Relaxed structures from a DFT study of F on Se's site in free-standing monolayer 2H-WSe2

They can include metastable forms and reference structures, such as a clean host or a free molecule. Learned potentials proposed many of the starting structures, and made any amorphous part.

A slab (FSe71W36, charge +2, net moment 1 μB), relaxed in r2SCAN+rVV10:
108
Lattice="19.7951 0 0 -9.8975 17.143 0 0 0 19" pbc="T T F"
Se 0 1.905 7.767
Se 3.305 1.924 7.839
Se 16.492 1.923 7.837
Se -1.667 4.753 7.834
Se 1.669 4.752 7.835
Se -8.265 16.175 7.84
Se 8.267 16.176 7.838
Se 6.596 1.909 7.884
Se 9.897 1.911 7.893
Se 13.201 1.91 7.882
Se 4.954 4.766 7.886
Se 8.251 4.762 7.896
Se 11.545 4.761 7.895
Se 14.841 4.766 7.885
Se -3.306 7.612 7.883
Se 0 7.613 7.875
Se 3.307 7.612 7.884
Se 6.599 7.617 7.895
Se 9.897 7.621 7.899
Se 13.197 7.618 7.894
Se -4.952 10.476 7.894
Se -1.649 10.472 7.886
Se 1.65 10.471 7.885
Se 4.952 10.476 7.894
Se 8.252 10.473 7.896
Se 11.544 10.472 7.896
Se -6.603 13.331 7.887
Se -3.305 13.331 7.887
Se 0 13.335 7.888
Se 3.306 13.331 7.885
Se 6.605 13.33 7.886
Se 9.898 13.33 7.884
Se -4.954 16.195 7.872
Se -1.649 16.193 7.888
Se 1.65 16.191 7.888
Se 4.954 16.196 7.872
W 0.001 0.033 9.462
W 3.264 0.016 9.512
W 6.588 0.005 9.547
W 13.207 0.007 9.546
W 16.534 0.016 9.511
W -1.625 2.843 9.459
W 1.625 2.842 9.46
W 4.934 2.857 9.546
W 14.863 2.856 9.544
W -3.283 5.697 9.544
W 0.001 5.67 9.511
W 3.283 5.696 9.545
W -1.655 8.558 9.546
W 1.655 8.558 9.546
W -8.256 14.3 9.546
W -4.957 14.297 9.548
W 4.959 14.296 9.546
W 8.256 14.302 9.545
W 9.899 0.006 9.555
W 8.239 2.855 9.56
W 11.557 2.854 9.559
W 6.599 5.712 9.561
W 9.899 5.717 9.565
W 13.196 5.713 9.56
W -4.946 8.567 9.559
W 4.949 8.567 9.559
W 8.244 8.57 9.566
W 11.551 8.568 9.565
W -3.297 11.425 9.555
W 0.002 11.427 9.552
W 3.297 11.427 9.555
W 6.605 11.429 9.559
W 9.898 11.436 9.562
W 13.19 11.43 9.56
W -1.657 14.285 9.553
W 1.657 14.283 9.552
F 0 1.908 10.658
Se 3.23 1.911 11.178
Se 6.578 1.902 11.22
Se 9.898 1.907 11.225
Se 13.219 1.903 11.219
Se 16.566 1.91 11.177
Se -1.618 4.695 11.18
Se 1.619 4.694 11.181
Se 4.935 4.755 11.217
Se 8.246 4.758 11.23
Se 11.55 4.757 11.229
Se 14.86 4.755 11.215
Se -3.291 7.599 11.218
Se 0 7.579 11.193
Se 3.292 7.6 11.217
Se 6.592 7.615 11.231
Se 9.897 7.621 11.233
Se 13.204 7.615 11.231
Se -4.948 10.477 11.224
Se -1.645 10.464 11.217
Se 1.647 10.464 11.218
Se 4.947 10.478 11.224
Se 8.25 10.48 11.231
Se 11.546 10.479 11.23
Se -6.606 13.349 11.217
Se -3.309 13.337 11.218
Se 0 13.335 11.217
Se 3.311 13.338 11.218
Se 6.607 13.349 11.216
Se 9.897 13.351 11.22
Se -8.29 16.247 11.18
Se -4.983 16.212 11.2
Se -1.657 16.193 11.216
Se 1.659 16.192 11.215
Se 4.983 16.213 11.197
Se 8.291 16.248 11.181

A slab (FSe71W36, charge +1), relaxed in r2SCAN+rVV10:
108
Lattice="19.7951 0 0 -9.8975 17.143 0 0 0 19" pbc="T T F"
Se 0.001 1.904 7.759
Se 3.306 1.925 7.835
Se 16.49 1.925 7.834
Se -1.671 4.757 7.835
Se 1.671 4.757 7.835
Se -8.262 16.175 7.835
Se 8.263 16.174 7.835
Se 6.6 1.911 7.888
Se 9.898 1.909 7.9
Se 13.195 1.911 7.887
Se 4.957 4.767 7.888
Se 8.251 4.765 7.904
Se 11.545 4.765 7.904
Se 14.838 4.766 7.888
Se -3.306 7.616 7.887
Se 0 7.616 7.873
Se 3.306 7.617 7.888
Se 6.603 7.619 7.904
Se 9.898 7.619 7.911
Se 13.192 7.619 7.904
Se -4.953 10.473 7.9
Se -1.652 10.474 7.89
Se 1.652 10.474 7.89
Se 4.953 10.473 7.9
Se 8.25 10.471 7.904
Se 11.546 10.472 7.904
Se -6.603 13.328 7.887
Se -3.302 13.331 7.89
Se 0 13.333 7.892
Se 3.302 13.331 7.89
Se 6.604 13.328 7.887
Se 9.898 13.323 7.887
Se -4.95 16.191 7.873
Se -1.65 16.193 7.89
Se 1.65 16.193 7.89
Se 4.951 16.191 7.873
W 0 0.031 9.453
W 3.266 0.019 9.506
W 6.589 0.005 9.547
W 13.206 0.005 9.547
W 16.531 0.019 9.506
W -1.622 2.841 9.453
W 1.622 2.841 9.453
W 4.932 2.855 9.543
W 14.864 2.854 9.543
W -3.289 5.7 9.543
W 0 5.674 9.507
W 3.289 5.7 9.544
W -1.65 8.56 9.547
W 1.65 8.56 9.547
W -8.255 14.302 9.543
W -4.959 14.291 9.547
W 4.959 14.29 9.547
W 8.255 14.302 9.544
W 9.897 0.001 9.558
W 8.243 2.858 9.564
W 11.553 2.858 9.564
W 6.597 5.713 9.567
W 9.898 5.713 9.575
W 13.199 5.713 9.567
W -4.947 8.565 9.564
W 4.947 8.565 9.564
W 8.248 8.572 9.575
W 11.548 8.571 9.575
W -6.602 11.432 9.564
W -3.3 11.427 9.558
W 0 11.424 9.554
W 3.301 11.427 9.558
W 6.603 11.432 9.564
W 9.897 11.43 9.567
W -1.653 14.287 9.554
W 1.653 14.287 9.554
F 0.001 1.903 10.65
Se 3.227 1.911 11.172
Se 6.577 1.903 11.217
Se 9.898 1.902 11.226
Se 13.219 1.903 11.217
Se 16.569 1.91 11.173
Se -1.619 4.696 11.172
Se 1.619 4.695 11.173
Se 4.933 4.752 11.217
Se 8.243 4.757 11.236
Se 11.553 4.757 11.236
Se 14.863 4.752 11.216
Se -3.287 7.6 11.217
Se 0 7.577 11.193
Se 3.287 7.601 11.217
Se 6.592 7.616 11.236
Se 9.898 7.619 11.241
Se 13.203 7.616 11.236
Se -4.947 10.477 11.227
Se -1.647 10.465 11.217
Se 1.648 10.465 11.217
Se 4.947 10.477 11.227
Se 8.247 10.483 11.236
Se 11.548 10.483 11.235
Se -3.307 13.34 11.217
Se 0 13.333 11.218
Se 3.307 13.34 11.217
Se -6.608 13.352 11.217
Se 6.608 13.352 11.217
Se 9.898 13.352 11.217
Se -4.984 16.211 11.194
Se -1.66 16.194 11.217
Se 1.66 16.193 11.217
Se 4.985 16.211 11.193
Se 8.291 16.25 11.173
Se -8.29 16.25 11.172

A slab (FSe71W36, net moment 1 μB), relaxed in r2SCAN+rVV10:
108
Lattice="19.7951 0 0 -9.8975 17.143 0 0 0 19" pbc="T T F"
Se 0.001 1.882 7.821
Se 9.898 13.311 7.849
Se -8.2 16.144 7.765
Se 8.2 16.143 7.764
Se 3.278 1.939 7.866
Se 6.589 1.914 7.9
Se 9.898 1.91 7.909
Se 13.208 1.914 7.9
Se 16.519 1.939 7.866
Se -1.661 4.756 7.857
Se 1.663 4.757 7.857
Se 4.95 4.76 7.896
Se 8.248 4.758 7.906
Se 11.549 4.758 7.906
Se 14.846 4.76 7.896
Se -3.301 7.617 7.882
Se 0 7.623 7.871
Se 3.302 7.617 7.882
Se 6.598 7.61 7.895
Se 9.898 7.608 7.899
Se 13.198 7.61 7.895
Se -4.944 10.468 7.884
Se -1.649 10.479 7.881
Se 1.649 10.479 7.881
Se 4.945 10.468 7.884
Se 8.245 10.46 7.878
Se 11.551 10.46 7.878
Se -6.583 13.312 7.857
Se -3.294 13.335 7.879
Se 0 13.339 7.888
Se 3.294 13.335 7.879
Se 6.584 13.312 7.857
Se -4.943 16.199 7.873
Se -1.648 16.199 7.893
Se 1.649 16.199 7.893
Se 4.943 16.199 7.872
W 9.896 17.046 9.352
W 3.265 0.012 9.503
W 16.531 0.01 9.503
W -1.597 2.866 9.508
W 1.599 2.867 9.508
W -3.289 5.713 9.549
W 0.001 5.701 9.522
W 3.291 5.713 9.549
W -1.649 8.57 9.543
W 1.65 8.57 9.543
W -6.598 11.426 9.541
W -3.298 11.43 9.546
W 0 11.43 9.548
W 3.299 11.43 9.546
W 6.599 11.426 9.541
W 9.898 11.421 9.532
W -8.239 14.288 9.495
W -4.956 14.285 9.532
W 4.956 14.285 9.532
W 8.24 14.287 9.495
W 6.59 0.004 9.553
W 9.898 0.001 9.565
W 13.206 0.004 9.553
W 4.92 2.856 9.56
W 8.24 2.857 9.571
W 11.557 2.857 9.571
W 14.876 2.856 9.56
W 6.594 5.711 9.567
W 9.898 5.71 9.571
W 13.202 5.711 9.566
W -4.945 8.567 9.554
W 4.946 8.567 9.554
W 8.247 8.568 9.557
W 11.55 8.568 9.557
W -1.652 14.29 9.552
W 1.653 14.29 9.552
F 0.001 2.26 10.804
Se -8.308 16.235 11.135
Se 8.307 16.234 11.135
Se 3.214 1.897 11.189
Se 6.572 1.902 11.225
Se 9.898 1.903 11.232
Se 13.224 1.902 11.225
Se 16.582 1.896 11.189
Se -1.628 4.742 11.195
Se 1.63 4.743 11.196
Se 4.931 4.759 11.224
Se 8.242 4.761 11.236
Se 11.554 4.76 11.235
Se 14.866 4.758 11.223
Se -3.29 7.617 11.214
Se 0 7.604 11.198
Se 3.291 7.617 11.215
Se 6.594 7.621 11.225
Se 9.898 7.622 11.227
Se 13.202 7.621 11.225
Se -4.95 10.48 11.211
Se -1.649 10.475 11.21
Se 1.65 10.475 11.21
Se 4.95 10.481 11.211
Se 8.251 10.484 11.209
Se 11.545 10.484 11.209
Se -6.615 13.347 11.192
Se -3.311 13.34 11.208
Se 0 13.335 11.214
Se 3.312 13.339 11.208
Se 6.616 13.347 11.191
Se 9.898 13.35 11.165
Se -4.989 16.2 11.187
Se -1.66 16.191 11.222
Se 1.661 16.191 11.222
Se 4.989 16.2 11.186

A slab (FSe71W36, net moment 1 μB), relaxed in r2SCAN+rVV10:
108
Lattice="19.7951 0 0 -9.8975 17.143 0 0 0 19" pbc="T T F"
Se -0.021 1.917 7.822
Se 16.429 1.887 7.764
Se -1.667 4.828 7.765
Se 14.826 4.773 7.848
Se 3.299 1.919 7.858
Se 6.596 1.908 7.883
Se 9.887 1.906 7.884
Se 13.169 1.903 7.856
Se 1.667 4.726 7.867
Se 4.946 4.764 7.897
Se 8.238 4.766 7.896
Se 11.53 4.767 7.878
Se -3.312 7.643 7.856
Se 0.009 7.62 7.873
Se 3.301 7.606 7.901
Se 6.593 7.621 7.907
Se 9.886 7.625 7.899
Se 13.183 7.631 7.878
Se -4.955 10.484 7.884
Se -1.647 10.481 7.879
Se 1.656 10.473 7.893
Se 4.952 10.474 7.909
Se 8.244 10.479 7.906
Se 11.538 10.482 7.895
Se -6.603 13.334 7.883
Se -3.299 13.333 7.882
Se 0.003 13.331 7.887
Se 3.304 13.329 7.893
Se 6.61 13.338 7.9
Se 9.894 13.334 7.897
Se -8.26 16.184 7.858
Se -4.947 16.19 7.873
Se -1.65 16.19 7.882
Se 1.646 16.186 7.879
Se 4.952 16.182 7.872
Se 8.287 16.193 7.866
W 18.059 2.906 9.351
W 0.032 0.041 9.508
W 3.286 0.008 9.523
W 6.595 0.001 9.544
W 9.897 -0.001 9.546
W 13.198 0.007 9.531
W 16.521 0.025 9.502
W 1.63 2.809 9.509
W 14.842 2.849 9.495
W 4.941 2.85 9.55
W 11.544 2.859 9.54
W -3.295 5.721 9.495
W -0.009 5.679 9.503
W 13.189 5.718 9.531
W -1.656 8.566 9.532
W 14.843 8.573 9.54
W -3.299 11.429 9.546
W -8.246 14.295 9.549
W -4.952 14.287 9.544
W -1.651 14.286 9.548
W 8.241 2.857 9.554
W 3.282 5.69 9.56
W 6.592 5.712 9.567
W 9.892 5.715 9.557
W 1.648 8.563 9.553
W 4.943 8.564 9.571
W 8.243 8.574 9.571
W 11.543 8.575 9.557
W -6.602 11.434 9.554
W 0 11.425 9.552
W 3.298 11.429 9.564
W 6.601 11.437 9.571
W 9.896 11.435 9.567
W 1.653 14.287 9.551
W 4.955 14.291 9.553
W 8.26 14.312 9.56
F 0.305 1.728 10.805
Se 16.562 1.934 11.135
Se -1.643 4.688 11.135
Se 3.27 1.898 11.196
Se 6.591 1.899 11.215
Se 9.901 1.904 11.211
Se 13.216 1.913 11.191
Se 1.598 4.693 11.19
Se 4.935 4.748 11.224
Se 8.246 4.757 11.225
Se 11.554 4.76 11.209
Se 14.859 4.754 11.165
Se -3.297 7.598 11.191
Se -0.014 7.58 11.187
Se 3.282 7.598 11.226
Se 6.593 7.615 11.236
Se 9.899 7.618 11.227
Se 13.201 7.613 11.209
Se -4.947 10.473 11.211
Se -1.652 10.463 11.208
Se 1.643 10.467 11.222
Se 4.946 10.478 11.232
Se 8.248 10.483 11.236
Se 11.55 10.48 11.225
Se -6.597 13.342 11.215
Se -3.302 13.335 11.21
Se -0.001 13.333 11.214
Se 3.303 13.343 11.221
Se 6.607 13.359 11.225
Se 9.902 13.352 11.224
Se -8.257 16.218 11.196
Se -4.964 16.199 11.199
Se -1.652 16.192 11.211
Se 1.659 16.199 11.208
Se 4.975 16.221 11.186
Se 8.282 16.269 11.189

A slab (FSe71W36, charge +1), relaxed in HSE06:
108
Lattice="19.7233 0 0 -9.8616 17.0809 0 0 0 19" pbc="T T F"
Se 0 1.898 7.774
Se 3.291 1.919 7.843
Se 16.432 1.919 7.842
Se -1.665 4.738 7.842
Se 1.664 4.738 7.843
Se -8.235 16.118 7.843
Se 8.235 16.118 7.843
Se 6.574 1.904 7.887
Se 9.861 1.902 7.896
Se 13.149 1.904 7.887
Se 4.936 4.748 7.887
Se 8.22 4.748 7.898
Se 11.503 4.747 7.898
Se 14.786 4.748 7.887
Se -3.293 7.589 7.887
Se 0 7.587 7.876
Se 3.292 7.589 7.887
Se 6.578 7.592 7.898
Se 9.861 7.591 7.903
Se 13.145 7.592 7.898
Se -4.935 10.436 7.896
Se -1.646 10.436 7.889
Se 1.645 10.437 7.889
Se 4.934 10.436 7.896
Se 8.219 10.435 7.898
Se 11.504 10.435 7.898
Se -6.58 13.282 7.887
Se -3.29 13.284 7.889
Se 0 13.285 7.891
Se 3.29 13.285 7.889
Se 6.58 13.282 7.887
Se 9.861 13.278 7.887
Se -4.935 16.134 7.876
Se -1.645 16.135 7.889
Se 1.644 16.135 7.889
Se 4.935 16.134 7.877
W 0 0.029 9.463
W 3.254 0.02 9.511
W 6.565 0.006 9.544
W 13.158 0.006 9.544
W 16.47 0.02 9.511
W -1.619 2.833 9.462
W 1.619 2.833 9.463
W 4.914 2.845 9.542
W 14.809 2.845 9.542
W -3.278 5.681 9.542
W -0.001 5.655 9.511
W 3.277 5.681 9.542
W -1.645 8.53 9.544
W 1.644 8.53 9.544
W 0 11.383 9.55
W -8.225 14.249 9.542
W -4.941 14.239 9.544
W -1.648 14.236 9.55
W 1.647 14.236 9.55
W 4.941 14.239 9.544
W 8.225 14.249 9.542
W 9.861 0.001 9.552
W 8.212 2.849 9.557
W 11.51 2.848 9.557
W 6.573 5.693 9.558
W 9.861 5.693 9.563
W 13.15 5.693 9.558
W 4.929 8.535 9.557
W 8.217 8.541 9.564
W 11.506 8.541 9.564
W 14.793 8.535 9.557
W -3.288 11.386 9.552
W 3.288 11.387 9.553
W 6.579 11.391 9.557
W 9.861 11.389 9.558
W 13.145 11.391 9.557
F 0.001 1.898 10.656
Se 3.223 1.905 11.173
Se 6.556 1.897 11.209
Se 9.861 1.897 11.216
Se 13.167 1.898 11.209
Se 16.5 1.905 11.173
Se -1.618 4.687 11.173
Se 1.617 4.686 11.173
Se 4.918 4.738 11.209
Se 8.214 4.742 11.223
Se 11.509 4.742 11.223
Se 14.804 4.738 11.209
Se -3.278 7.576 11.21
Se 0 7.554 11.189
Se 3.278 7.577 11.21
Se 6.57 7.589 11.223
Se 9.861 7.591 11.226
Se 13.153 7.589 11.223
Se -4.93 10.439 11.216
Se -1.642 10.429 11.209
Se 1.642 10.429 11.209
Se 4.93 10.439 11.216
Se 8.218 10.443 11.223
Se 11.505 10.443 11.223
Se -6.583 13.301 11.209
Se -3.295 13.291 11.209
Se 0 13.285 11.209
Se 3.295 13.291 11.209
Se 6.583 13.301 11.21
Se 9.862 13.299 11.209
Se -1.653 16.135 11.209
Se 1.652 16.136 11.209
Se -8.256 16.184 11.173
Se -4.963 16.151 11.189
Se 4.963 16.151 11.189
Se 8.257 16.184 11.173

A slab (FSe71W36, charge -1), relaxed in r2SCAN+rVV10:
108
Lattice="19.7951 0 0 -9.8975 17.143 0 0 0 19" pbc="T T F"
Se 0.001 1.901 7.702
Se -8.235 16.165 7.836
Se 8.236 16.165 7.834
Se 3.247 1.947 7.949
Se 16.549 1.948 7.949
Se -3.295 7.611 7.945
Se 0 7.609 7.932
Se 3.296 7.611 7.945
Se -4.947 10.469 7.947
Se -1.649 10.473 7.946
Se 1.649 10.473 7.946
Se 4.947 10.469 7.946
Se 8.245 10.463 7.944
Se 11.551 10.463 7.944
Se -6.591 13.322 7.918
Se -3.296 13.335 7.94
Se 0 13.338 7.945
Se 3.297 13.335 7.939
Se 6.592 13.322 7.918
Se 9.898 13.312 7.906
Se -4.946 16.2 7.92
Se 4.947 16.2 7.919
Se 6.578 1.916 7.965
Se 9.898 1.911 7.97
Se 13.219 1.916 7.965
Se -1.651 4.702 7.97
Se 1.652 4.703 7.97
Se 4.95 4.758 7.956
Se 8.246 4.757 7.973
Se 11.55 4.757 7.973
Se 14.846 4.758 7.956
Se 6.596 7.609 7.963
Se 9.898 7.608 7.964
Se 13.2 7.61 7.964
Se -1.651 16.201 7.955
Se 1.651 16.201 7.954
W -0.001 0.069 9.387
W -6.634 17.14 9.55
W 6.635 17.139 9.549
W 6.58 0.001 9.611
W 9.898 0.002 9.624
W 13.216 0.001 9.611
W -1.453 2.741 9.583
W 1.456 2.743 9.583
W 4.922 2.873 9.626
W 8.237 2.851 9.634
W 11.559 2.851 9.634
W 14.874 2.873 9.626
W 0 5.708 9.596
W 3.313 5.713 9.613
W 6.589 5.707 9.632
W 9.898 5.71 9.636
W 13.207 5.707 9.632
W 16.483 5.713 9.613
W -4.938 8.569 9.618
W -1.643 8.562 9.607
W 1.643 8.562 9.607
W 4.939 8.569 9.617
W 8.247 8.569 9.622
W 11.549 8.569 9.622
W -6.598 11.434 9.603
W -3.301 11.43 9.607
W 0 11.431 9.608
W 3.301 11.43 9.607
W 6.599 11.434 9.602
W 9.898 11.428 9.595
W -4.959 14.294 9.589
W -1.652 14.289 9.61
W 1.652 14.288 9.609
W 4.959 14.294 9.588
W 8.257 14.293 9.552
W 11.539 14.293 9.552
Se 3.181 1.885 11.24
Se 16.616 1.884 11.24
F 0.002 2.387 11.207
Se -1.626 4.703 11.231
Se 1.627 4.704 11.232
Se -6.622 13.363 11.248
Se 6.623 13.363 11.248
Se 9.898 13.358 11.231
Se -5 16.203 11.246
Se 5.001 16.203 11.245
Se -8.337 16.275 11.172
Se 8.337 16.275 11.172
Se 6.563 1.897 11.286
Se 9.898 1.9 11.294
Se 13.233 1.897 11.286
Se 4.93 4.758 11.298
Se 8.242 4.757 11.298
Se 11.555 4.757 11.297
Se 14.866 4.758 11.298
Se -3.285 7.614 11.282
Se 0 7.6 11.272
Se 3.286 7.614 11.281
Se 6.592 7.622 11.286
Se 9.898 7.623 11.291
Se 13.204 7.622 11.286
Se -4.951 10.484 11.273
Se -1.649 10.474 11.268
Se 1.65 10.474 11.268
Se 4.952 10.484 11.273
Se 8.25 10.489 11.271
Se 11.546 10.489 11.271
Se -3.314 13.343 11.264
Se 0.001 13.336 11.273
Se 3.315 13.343 11.264
Se -1.663 16.191 11.277
Se 1.664 16.191 11.277

A slab (FSe71W36, charge -1), relaxed in HSE06:
108
Lattice="19.7233 0 0 -9.8616 17.0809 0 0 0 19" pbc="T T F"
Se 0.001 1.902 7.728
Se -8.196 16.101 7.805
Se 8.197 16.1 7.803
Se 3.234 1.941 7.933
Se 6.551 1.91 7.949
Se 13.173 1.91 7.948
Se 16.491 1.941 7.932
Se -1.645 4.692 7.949
Se 1.645 4.693 7.949
Se 4.93 4.738 7.938
Se 14.794 4.738 7.938
Se -3.284 7.583 7.923
Se 0 7.584 7.911
Se 3.285 7.583 7.923
Se 6.572 7.578 7.94
Se 9.862 7.576 7.939
Se 13.152 7.578 7.94
Se -4.928 10.429 7.919
Se -1.642 10.435 7.921
Se 1.642 10.435 7.92
Se 4.928 10.429 7.919
Se 8.214 10.42 7.915
Se 11.51 10.42 7.915
Se -6.565 13.27 7.888
Se -3.282 13.286 7.913
Se 0 13.291 7.921
Se 3.282 13.286 7.913
Se 6.565 13.27 7.888
Se 9.862 13.26 7.875
Se -4.926 16.141 7.896
Se -1.644 16.143 7.933
Se 1.644 16.143 7.932
Se 4.925 16.141 7.894
Se 9.862 1.905 7.951
Se 8.215 4.737 7.953
Se 11.508 4.738 7.953
W -0.002 0.038 9.355
W 8.224 14.238 9.517
W 11.499 14.237 9.517
W -6.609 17.073 9.524
W 6.609 17.072 9.522
W 6.557 -0.001 9.587
W 9.862 0.001 9.599
W 13.167 -0.001 9.586
W -1.473 2.757 9.574
W 1.475 2.759 9.575
W 8.207 2.841 9.612
W 11.517 2.841 9.611
W 4.898 2.86 9.607
W 14.825 2.86 9.605
W 0 5.693 9.576
W 3.298 5.694 9.591
W 6.565 5.685 9.608
W 9.862 5.688 9.611
W 13.159 5.685 9.607
W 16.425 5.694 9.59
W -4.923 8.539 9.589
W -1.638 8.534 9.581
W 1.638 8.534 9.581
W 4.923 8.539 9.589
W 8.217 8.536 9.592
W 11.506 8.536 9.592
W -6.575 11.39 9.57
W -3.289 11.389 9.577
W 0 11.39 9.579
W 3.289 11.389 9.576
W 6.575 11.39 9.569
W 9.862 11.382 9.56
W -4.94 14.239 9.558
W -1.646 14.236 9.582
W 1.646 14.236 9.581
W 4.94 14.239 9.557
Se -8.308 16.205 11.139
Se 8.306 16.205 11.138
Se 3.175 1.868 11.219
Se 16.549 1.867 11.217
F 0.005 2.422 11.165
Se -1.626 4.704 11.213
Se 1.626 4.706 11.214
Se 0 7.581 11.244
Se -4.935 10.447 11.239
Se -1.644 10.439 11.237
Se 1.644 10.439 11.237
Se 4.935 10.448 11.239
Se 8.22 10.451 11.234
Se 11.503 10.451 11.235
Se -6.6 13.311 11.211
Se -3.303 13.293 11.231
Se 0 13.287 11.241
Se 3.304 13.293 11.23
Se 6.599 13.311 11.211
Se 9.861 13.306 11.191
Se -4.981 16.138 11.215
Se -1.657 16.13 11.248
Se 1.658 16.13 11.248
Se 4.982 16.138 11.214
Se 6.539 1.889 11.259
Se 9.862 1.892 11.267
Se 13.185 1.888 11.258
Se 4.912 4.741 11.272
Se 8.211 4.74 11.27
Se 11.512 4.74 11.27
Se 14.812 4.741 11.271
Se -3.277 7.591 11.251
Se 3.277 7.591 11.251
Se 6.568 7.596 11.255
Se 9.862 7.596 11.259
Se 13.155 7.596 11.255

A slab (FSe71W36, charge -2, net moment 1 μB), relaxed in r2SCAN+rVV10:
108
Lattice="19.7951 0 0 -9.8975 17.143 0 0 0 19" pbc="T T F"
Se 0.001 1.86 7.669
Se -8.215 16.155 7.838
Se 8.216 16.155 7.837
Se -6.584 13.32 7.94
Se 6.585 13.32 7.939
Se 9.898 13.312 7.92
Se -4.943 16.208 7.945
Se 4.943 16.207 7.944
Se 6.588 1.912 7.985
Se 9.898 1.909 8.005
Se 13.208 1.912 7.984
Se 3.228 1.979 8.007
Se 16.568 1.978 8.006
Se -1.66 4.701 8.009
Se 1.661 4.701 8.009
Se 4.96 4.76 7.991
Se 8.25 4.754 8.009
Se 11.545 4.754 8.009
Se 14.836 4.761 7.991
Se -3.293 7.61 7.972
Se 0 7.597 7.969
Se 3.294 7.61 7.972
Se 6.597 7.61 7.997
Se 9.898 7.608 7.997
Se 13.198 7.61 7.996
Se -4.944 10.466 7.977
Se -1.647 10.469 7.979
Se 1.647 10.469 7.979
Se 4.944 10.466 7.977
Se 8.244 10.463 7.97
Se 11.552 10.463 7.97
Se -3.293 13.335 7.967
Se 0 13.336 7.976
Se 3.293 13.335 7.967
Se -1.649 16.2 7.987
Se 1.65 16.2 7.987
W 0 0.032 9.381
W 6.583 0.006 9.641
W 13.213 0.006 9.64
W -1.357 2.74 9.614
W 1.358 2.742 9.614
W 0 5.701 9.635
W 3.331 5.724 9.647
W 16.465 5.724 9.647
W -4.934 8.567 9.648
W -1.645 8.558 9.64
W 1.645 8.558 9.641
W 4.934 8.567 9.649
W -6.598 11.436 9.627
W -3.3 11.432 9.636
W 0 11.431 9.639
W 3.301 11.432 9.636
W 6.599 11.436 9.627
W 9.898 11.431 9.617
W -8.254 14.293 9.566
W -4.956 14.297 9.612
W -1.65 14.286 9.639
W 1.651 14.286 9.639
W 4.956 14.297 9.612
W 8.254 14.293 9.566
W -6.637 17.139 9.569
W 6.638 17.139 9.568
W 9.898 0 9.657
W 8.237 2.843 9.669
W 11.559 2.843 9.668
W 4.959 2.874 9.658
W 14.837 2.873 9.657
W 6.597 5.709 9.666
W 9.898 5.71 9.67
W 13.199 5.709 9.665
W 8.249 8.574 9.652
W 11.547 8.574 9.652
Se 3.164 1.909 11.241
Se 16.631 1.908 11.241
Se 9.898 13.364 11.246
Se -8.338 16.272 11.183
Se 8.338 16.272 11.183
Se 6.572 1.889 11.331
Se 9.898 1.896 11.328
Se 13.224 1.89 11.331
F 0.001 2.389 11.293
Se -1.642 4.711 11.275
Se 1.643 4.711 11.275
Se 4.941 4.758 11.329
Se 8.245 4.755 11.331
Se 11.551 4.755 11.331
Se 14.855 4.757 11.328
Se -3.285 7.615 11.319
Se 0 7.591 11.305
Se 3.286 7.615 11.32
Se 6.594 7.626 11.317
Se 9.898 7.627 11.322
Se 13.202 7.626 11.317
Se -4.952 10.486 11.299
Se -1.649 10.473 11.298
Se 1.65 10.473 11.298
Se 4.952 10.486 11.299
Se 8.251 10.496 11.295
Se 11.545 10.496 11.295
Se -3.316 13.345 11.291
Se 0.001 13.334 11.304
Se 3.317 13.345 11.291
Se -6.623 13.368 11.268
Se 6.623 13.368 11.267
Se -5.006 16.209 11.269
Se -1.665 16.188 11.307
Se 1.666 16.188 11.307
Se 5.007 16.209 11.268
